Relaxed structures: P63mc CdSe(10-10) on R-3m Bi2Te2S(0001)

1 cell of CdSe(10-10) on 2 of Bi2Te2S(0001), with [1-210] along [1-210]; the film is strained by +4.7% and −1.6% in the plane and −1.2% along its normal. The learned potential PET-MAD placed the film on the substrate, for up to three pairs of terminations. DFT then relaxed up to 6 Å on each side of the interface, with the rest of the substrate held and the rest of the film rigid, and the same atoms of each slab alone.

The interface (12 Bi, 12 Cd, 6 S, 12 Se and 12 Te atoms), relaxed in r2SCAN+rVV10:
54
Lattice="4.2592 0 0 0 7.3771 0 0 0 64" pbc="T T F"
Te 0.006 0.003 6.972
Te 2.135 3.692 6.972
Bi 2.135 1.235 8.744
Bi 0.005 4.924 8.744
S 0.005 2.462 10.487
S 2.134 6.15 10.487
Bi 0 0 12.211
Bi 2.13 3.689 12.211
Te 2.13 1.23 13.988
Te 0 4.918 13.988
Te 0 2.459 17.167
Te 2.13 6.148 17.167
Bi 0 0 18.944
Bi 2.13 3.689 18.944
S 2.13 1.23 20.674
S 0 4.918 20.674
Bi 0 2.459 22.405
Bi 2.13 6.148 22.405
Te 0 0 24.182
Te 2.13 3.689 24.182
Te 2.13 1.23 27.361
Te 0 4.918 27.361
Bi 0 2.459 29.138
Bi 2.13 6.148 29.138
S 2.128 3.639 30.823
S 4.256 0.03 30.912
Bi 2.125 1.217 32.629
Bi 4.255 4.958 32.573
Te 4.255 2.503 34.388
Te 2.125 6.106 34.353
Se 4.255 6.911 37.116
Cd 4.254 2.066 37.532
Se 2.125 3.377 38.346
Cd 2.125 6.124 38.417
Cd 2.123 2.42 40.846
Se 2.123 7.111 40.878
Se 4.253 3.411 42.079
Cd 4.253 6.107 42.074
Cd 4.253 2.419 44.543
Se 4.254 7.101 44.539
Se 2.123 3.411 45.782
Cd 2.123 6.107 45.778
Cd 2.123 2.419 48.246
Se 2.124 7.101 48.242
Se 4.253 3.411 49.485
Cd 4.253 6.107 49.481
Cd 4.253 2.419 51.95
Se 4.254 7.101 51.946
Cd 2.125 6.071 53.136
Se 2.123 3.384 53.2
Se 2.123 7.008 55.645
Cd 2.127 2.415 55.715
Cd 4.252 5.58 56.225
Se 4.256 3.181 57.043

The strained slab of P63mc CdSe(10-10) alone (12 Cd and 12 Se atoms), relaxed in r2SCAN+rVV10:
24
Lattice="4.2592 0 0 0 7.3771 0 0 0 33.6" pbc="T T F"
Se 4.258 6.868 6.775
Cd 0 1.892 7.588
Cd 2.13 6.099 8.098
Se 2.127 3.316 8.168
Se 2.122 7.064 10.609
Cd 2.124 2.375 10.671
Se 4.252 3.404 11.861
Cd 4.252 6.101 11.857
Cd 4.252 2.412 14.325
Se 4.253 7.094 14.321
Se 2.123 3.404 15.564
Cd 2.123 6.101 15.56
Cd 2.122 2.412 18.029
Se 2.123 7.094 18.025
Se 4.252 3.404 19.267
Cd 4.252 6.101 19.263
Cd 4.252 2.412 21.732
Se 4.253 7.094 21.728
Cd 2.124 6.064 22.918
Se 2.122 3.377 22.982
Se 2.122 7.001 25.427
Cd 2.126 2.408 25.497
Cd 4.251 5.573 26.008
Se 4.255 3.174 26.825
